Relaxed surfaces of AgInZnSe3 (C2221)

Miller indices refer to the conventional cell with roughly a = 5.9 Å, b = 17.6 Å, c = 5.9 Å. A slab's termination, or an adsorbate's site, needn't be the most stable one. Unless it was free, the lattice is the bulk crystal's, which may come from another functional.

A (130) slab (6 Ag, 6 In, 18 Se and 6 Zn atoms), relaxed in r2SCAN+rVV10:
36
Lattice="5.8844 0 0 0 12.5481 0 0 0 25.0616" pbc="T T F"
Se 5.851 5.384 6.688
Se 5.82 0.848 7.161
Se 0.073 9.511 7.439
Ag 4.919 3.231 7.706
In 4.799 7.269 7.923
Zn 4.728 11.494 8.078
Ag 0.995 5.274 9.061
In 1.375 1.108 9.256
Se 2.819 3.27 9.301
Zn 1.482 9.36 9.44
Se 2.787 11.434 9.454
Se 2.858 7.312 9.6
In 4.3 3.199 11.439
Se 5.863 9.25 11.426
Se 5.872 1.133 11.478
Se 5.797 5.347 11.477
Ag 4.495 11.475 11.451
Zn 4.317 7.322 11.615
Zn 1.374 5.226 13.446
Ag 1.553 1.073 13.611
Se 2.921 3.298 13.636
Se 2.854 7.201 13.585
In 1.358 9.349 13.622
Se 2.93 11.416 13.584
Se 5.801 5.236 15.461
Se 5.73 1.114 15.608
Zn 4.425 3.188 15.622
Se 5.761 9.278 15.761
In 4.317 11.44 15.806
Ag 3.937 7.274 16.001
Zn 1.786 1.054 16.984
In 1.857 5.279 17.139
Ag 1.977 9.317 17.356
Se 3.015 3.037 17.622
Se 2.878 11.7 17.901
Se 2.909 7.164 18.374

A (130) slab (6 Ag, 6 In, 18 Se and 6 Zn atoms), relaxed in r2SCAN+rVV10:
36
Lattice="5.8844 0 0 0 12.5481 0 0 0 25.1056" pbc="T T F"
Se 2.561 11.325 6.854
Se 3.186 7.49 7.225
Se 2.993 3.033 7.255
Ag 1.965 5.357 7.889
Zn 1.811 9.271 7.902
In 1.769 0.897 7.959
Ag 4.128 11.376 8.915
Zn 4.291 7.318 9.333
In 4.39 3.256 9.433
Se 5.804 9.336 9.399
Se 5.651 0.951 9.536
Se 5.846 5.37 9.546
Se 2.865 7.214 11.4
Se 2.938 11.433 11.369
Zn 1.419 5.222 11.54
Ag 1.462 1.046 11.59
Se 2.905 3.235 11.581
In 1.383 9.349 11.554
Se 5.847 5.102 13.525
Ag 4.404 7.291 13.516
Zn 4.361 3.116 13.566
In 4.325 11.536 13.551
Se 5.807 1.123 13.705
Se 5.88 9.453 13.737
Se 2.904 2.968 15.559
Se 2.708 7.387 15.57
In 1.448 5.082 15.673
Se 2.862 11.55 15.706
Zn 1.349 1.02 15.773
Ag 1.186 9.51 16.191
In 4.711 7.441 17.147
Ag 4.908 2.981 17.217
Zn 4.753 11.615 17.203
Se 0.244 0.848 17.881
Se 0.051 5.305 17.851
Se 5.503 9.561 18.251

A (101) slab (10 Ag, 10 In, 30 Se and 10 Zn atoms), relaxed in r2SCAN+rVV10:
60
Lattice="8.3574 0 0 0 17.6871 0 0 0 22.8362" pbc="T T F"
Se 3.208 8.806 6.555
Se 7.314 14.353 6.706
Se 3.079 3.164 7.194
Se 7.343 8.987 7.219
Se 3.166 14.588 7.249
Se 7.33 3.097 7.27
In 5.142 7.784 7.742
Ag 1.245 7.765 7.784
Zn 5.361 13.54 7.783
Zn 0.944 13.59 7.751
Ag 5.156 1.885 7.909
In 1.065 1.874 7.959
Ag 3.141 9.949 8.872
Ag 7.27 15.615 8.944
Zn 3.131 4.38 9.294
Zn 7.297 4.387 9.309
Se 5.202 5.744 9.298
Se 1.041 5.729 9.359
In 7.374 10.399 9.377
Se 1.182 11.816 9.364
Se 5.156 11.772 9.408
In 3.155 16.078 9.373
Se 0.92 17.434 9.366
Se 5.331 17.479 9.37
Se 3.104 8.878 11.323
In 5.214 1.419 11.418
Ag 1.036 1.463 11.418
Se 3.161 3.048 11.409
Se 7.268 3.048 11.428
In 1.036 7.3 11.418
Ag 5.214 7.3 11.418
Zn 1.036 13.149 11.418
Zn 5.214 13.167 11.418
Se 7.317 14.51 11.355
Se 7.325 8.878 11.513
Se 3.112 14.51 11.481
Se 5.273 11.772 13.428
Zn 3.132 4.387 13.527
Zn 7.298 4.38 13.542
Se 1.031 5.729 13.477
Se 5.227 5.744 13.538
In 3.055 10.399 13.459
Se 0.89 11.816 13.472
In 7.274 16.078 13.464
Se 1.152 17.434 13.471
Se 5.098 17.479 13.467
Ag 3.159 15.615 13.892
Ag 7.288 9.949 13.964
In 1.006 1.874 14.877
Ag 5.273 1.885 14.927
Ag 0.826 7.765 15.053
In 5.286 7.784 15.094
Zn 5.068 13.54 15.053
Zn 1.128 13.59 15.086
Se 3.099 3.097 15.566
Se 7.35 3.164 15.642
Se 3.086 8.987 15.618
Se 7.263 14.588 15.587
Se 3.115 14.353 16.13
Se 7.221 8.806 16.281

A (021) slab (6 Ag, 6 In, 18 Se and 6 Zn atoms), relaxed in r2SCAN+rVV10 with the first 14 atoms held:
36
Lattice="5.9347 0 0 -2.9673 10.6224 0 0 0 28.6692" pbc="T T F"
Se 4.467 1.493 11.671
Ag 2.967 3.578 12.099
Se -1.504 5.733 12.432
Ag 2.967 7.887 12.766
Se -1.468 9.972 13.194
Zn 0 1.258 13.643
Se 1.468 3.168 14.188
In 0 5.287 14.496
Se 1.504 7.363 14.882
In 0 9.438 15.268
Se 4.435 0.935 15.576
Zn 2.967 2.845 16.121
Se 4.467 4.753 16.57
Ag 2.967 6.838 16.998
Se 4.926 2.361 7.121
Ag 3.096 0.97 7.947
Se -1.532 6.592 8.222
Ag 3.45 4.112 8.286
Zn 3.253 8.287 9.339
Se -1.55 10.458 9.362
In -0.115 1.994 9.486
Se 1.477 4.014 9.969
In -0.075 6.065 10.267
Se 1.34 8.24 10.729
Zn -0.002 10.257 11.259
Se -1.489 9.027 17.338
Ag 5.604 0.316 17.862
Se 1.429 2.431 18.003
Zn 0.031 4.423 18.525
Se 1.341 6.394 18.988
In -0.128 8.541 19.544
In 3.397 2.01 19.57
Se 1.561 10.46 20.189
Zn 3.339 6.144 20.286
Se 4.572 4.064 20.522
Se -1.796 8.049 21.358

A (010) slab (4 Ag, 4 In, 12 Se and 4 Zn atoms), relaxed in r2SCAN+rVV10:
24
Lattice="5.8844 0 0 0 5.9347 0 0 0 32.0355" pbc="T T F"
Se 0.225 1.506 8.416
Se 2.717 4.429 8.416
Zn 4.413 0 8.47
Ag 4.413 2.967 9.794
In 1.471 0 10.152
Se 3.004 1.529 11.58
Se 5.823 4.406 11.58
In 4.413 0 13.132
Ag 1.471 2.967 13.155
Se 5.865 1.473 14.7
Se 2.962 4.462 14.7
Zn 1.471 0 16.006
Zn 4.413 2.967 16.03
Se 2.923 1.495 17.335
Se 0.019 4.44 17.335
Ag 4.413 0 18.88
In 1.471 2.967 18.903
Se 0.062 1.439 20.455
Se 2.88 4.496 20.455
In 4.413 2.967 21.883
Ag 1.471 0 22.241
Se 3.167 1.462 23.619
Zn 1.471 2.967 23.565
Se 5.66 4.473 23.619
